Relaxed structures: I4/mmm VNi3(112) on Pmmn TaNi3(001)

1 cell of VNi3(112) on 1 of TaNi3(001), with [11-1] along [100]; the film is strained by +2.4% and −2.9% in the plane and +0.3% along its normal. The learned potential PET-MAD placed the film on the substrate, for up to three pairs of terminations. DFT then relaxed up to 6 Å on each side of the interface, with the rest of the substrate held and the rest of the film rigid, and the same atoms of each slab alone.

The interface (36 Ni, 6 Ta and 6 V atoms), relaxed in r2SCAN+rVV10:
48
Lattice="4.1985 0 0 0 5.0429 0 0 0 38.4" pbc="T T F"
Ni 2.099 1.278 7.33
Ni 2.1 3.763 7.33
Ni 0.001 2.52 7.979
Ta 0.002 0 8.133
Ta 2.1 2.522 9.46
Ni 2.101 0.001 9.642
Ni 0.001 1.249 10.323
Ni 0.001 3.792 10.323
Ni 2.1 1.267 11.755
Ni 2.099 3.776 11.754
Ni 0 2.521 12.466
Ta 0 0 12.604
Ta 2.099 2.521 13.956
Ni 2.099 0 14.094
Ni 0.003 1.269 14.793
Ni 0.003 3.774 14.793
Ni 2.112 1.275 16.256
Ni 2.112 3.768 16.256
Ni 0.001 2.521 16.924
Ta 0.025 0 17.002
Ta 2.098 2.521 18.556
Ni 2.102 0 18.706
Ni 0.01 1.25 19.127
Ni 0.01 3.792 19.127
Ni 2.679 1.26 20.954
Ni 2.679 3.783 20.954
V 0.635 0 21.072
Ni 0.616 2.521 21.076
Ni 3.397 0 23.017
V 3.402 2.522 22.99
Ni 1.316 1.266 23.065
Ni 1.316 3.777 23.065
V 2.001 0 25.083
Ni 4.094 1.258 25.053
Ni 2.003 2.522 25.078
Ni 4.094 3.785 25.054
Ni 0.603 0.001 27.082
Ni 2.708 1.261 27.092
V 0.607 2.522 27.07
Ni 2.708 3.781 27.092
Ni 1.307 1.267 29.088
Ni 3.41 2.522 29.124
Ni 1.307 3.775 29.088
V 3.392 0.001 29.154
V 2.01 2.524 31.044
Ni 1.994 0.001 31.119
Ni 4.088 1.25 31.104
Ni 4.087 3.796 31.103

The slab of Pmmn TaNi3(001) alone (18 Ni and 6 Ta atoms), relaxed in r2SCAN+rVV10:
24
Lattice="4.1985 0 0 0 5.0429 0 0 0 25.6" pbc="T T F"
Ni 2.099 1.278 6.849
Ni 2.1 3.763 6.849
Ni 0.001 2.52 7.498
Ta 0.002 0 7.652
Ta 2.1 2.522 8.979
Ni 2.101 0.001 9.162
Ni 0.001 1.249 9.843
Ni 0.001 3.792 9.842
Ni 2.1 1.267 11.274
Ni 2.099 3.776 11.273
Ni 0 2.521 11.986
Ta 0 0 12.123
Ta 2.099 2.521 13.476
Ni 2.099 0 13.613
Ni 0 1.256 14.338
Ni 0 3.787 14.338
Ni 2.099 1.263 15.764
Ni 2.099 3.78 15.764
Ni 0 2.522 16.448
Ta 0 0 16.647
Ta 2.1 2.522 17.926
Ni 2.099 0 18.168
Ni 0 1.253 18.774
Ni 0 3.791 18.774

The strained slab of I4/mmm VNi3(112) alone (18 Ni and 6 V atoms), relaxed in r2SCAN+rVV10:
24
Lattice="4.1985 0 0 0 5.0429 0 0 0 24" pbc="T T F"
Ni 0.639 2.523 6.923
V 0.64 0.002 7.042
Ni 2.758 1.303 6.956
Ni 2.758 3.744 6.956
Ni 3.425 0.002 8.941
V 3.454 2.524 8.892
Ni 1.33 1.268 8.985
Ni 1.33 3.779 8.985
V 2.023 0.002 11.009
Ni 4.119 1.264 10.98
Ni 2.032 2.524 11.001
Ni 4.119 3.783 10.98
Ni 0.64 0.004 13.003
Ni 2.744 1.263 13.013
V 0.644 2.524 12.991
Ni 2.745 3.783 13.013
Ni 1.343 1.269 15.009
Ni 3.446 2.524 15.045
Ni 1.343 3.777 15.008
V 3.429 0.003 15.074
Ni 2.031 0.004 17.04
Ni 4.125 1.252 17.024
V 2.046 2.526 16.965
Ni 4.123 3.799 17.024
